Relaxed structures: Cmcm V2B3(010) on Pm-3m LaPd3(100)

2 cells of V2B3(010) on 1 of LaPd3(100), with [10-1] along [010]; the film is strained by −0.3% and −2.1% in the plane and +0.5% along its normal. The learned potential PET-MAD placed the film on the substrate, for up to three pairs of terminations. DFT then relaxed up to 6 Å on each side of the interface, with the rest of the substrate held and the rest of the film rigid, and the same atoms of each slab alone.

The interface (24 B, 3 La, 9 Pd and 16 V atoms), relaxed in r2SCAN+rVV10:
52
Lattice="4.1837 0 0 0 4.1837 0 0 0 43.2" pbc="T T F"
La 0 0.001 7.117
Pd 2.091 2.087 7.5
Pd 0.001 2.091 9.322
Pd 2.091 4.181 9.321
Pd 2.089 2.091 11.436
La 4.179 4.182 11.452
Pd 4.183 2.089 13.54
Pd 2.091 4.181 13.54
La 0.001 4.179 15.557
Pd 2.093 2.087 15.686
Pd 0.005 2.086 17.764
Pd 2.096 4.178 17.764
V 2.097 2.086 19.47
V 0.005 4.178 19.484
B 0.005 2.086 20.174
B 2.097 4.178 20.174
B 3.142 1.041 21.075
B 1.053 3.13 21.075
V 1.051 1.039 21.941
V 3.144 3.132 21.941
B 3.143 1.04 22.815
B 1.052 3.131 22.815
B 0.006 2.086 23.687
B 2.098 4.177 23.687
V 2.098 2.086 24.555
V 0.006 4.177 24.555
B 0.006 2.086 25.421
B 2.097 4.178 25.421
B 3.143 1.04 26.362
B 1.051 3.132 26.362
V 1.052 1.039 27.041
V 3.143 3.131 27.041
V 3.143 1.04 28.683
V 1.051 3.132 28.683
B 1.051 1.04 29.361
B 3.143 3.131 29.361
B 2.097 2.085 30.304
B 0.005 4.177 30.304
V 0.005 2.085 31.169
V 2.097 4.177 31.169
B 2.097 2.086 32.034
B 0.005 4.178 32.034
B 1.051 1.04 32.895
B 3.143 3.131 32.895
V 3.143 1.04 33.723
V 1.052 3.132 33.723
B 1.052 1.04 34.632
B 3.144 3.131 34.632
B 2.099 2.085 35.601
B 0.007 4.177 35.601
V 0.007 2.086 36.132
V 2.099 4.178 36.132

The slab of Pm-3m LaPd3(100) alone (3 La and 9 Pd atoms), relaxed in r2SCAN+rVV10:
12
Lattice="4.1837 0 0 0 4.1837 0 0 0 24" pbc="T T F"
La 0 0.001 6.77
Pd 2.091 2.087 7.153
Pd 0.001 2.091 8.975
Pd 2.091 4.181 8.974
Pd 2.089 2.091 11.089
La 4.179 4.182 11.104
Pd 4.181 2.091 13.142
Pd 2.088 4.183 13.142
Pd 2.089 2.092 15.202
La 4.181 0 15.285
Pd 2.089 0.003 17.231
Pd 4.181 2.094 17.231

The strained slab of Cmcm V2B3(010) alone (24 B and 16 V atoms), relaxed in r2SCAN+rVV10:
40
Lattice="4.1837 0 0 0 4.1837 0 0 0 30.24" pbc="T T F"
V 2.1 2.085 6.787
V 0.008 4.177 6.787
B 0.009 2.085 7.386
B 2.1 4.177 7.386
B 3.146 1.039 8.323
B 1.054 3.131 8.323
V 1.054 1.039 9.211
V 3.146 3.131 9.211
B 3.146 1.039 10.071
B 1.054 3.131 10.071
B 0.009 2.085 10.941
B 2.1 4.177 10.941
V 2.1 2.085 11.81
V 0.009 4.177 11.81
B 0.008 2.085 12.675
B 2.1 4.177 12.675
B 3.146 1.04 13.617
B 1.054 3.131 13.617
V 1.054 1.039 14.296
V 3.146 3.131 14.296
V 3.145 1.039 15.938
V 1.053 3.131 15.938
B 1.054 1.039 16.616
B 3.146 3.131 16.616
B 2.1 2.085 17.559
B 0.008 4.177 17.559
V 0.008 2.085 18.424
V 2.1 4.177 18.424
B 2.1 2.085 19.289
B 0.008 4.177 19.289
B 1.054 1.039 20.15
B 3.146 3.131 20.15
V 3.146 1.04 20.978
V 1.054 3.131 20.978
B 1.054 1.039 21.887
B 3.146 3.131 21.887
B 2.102 2.084 22.856
B 0.01 4.176 22.856
V 0.009 2.086 23.387
V 2.101 4.178 23.387
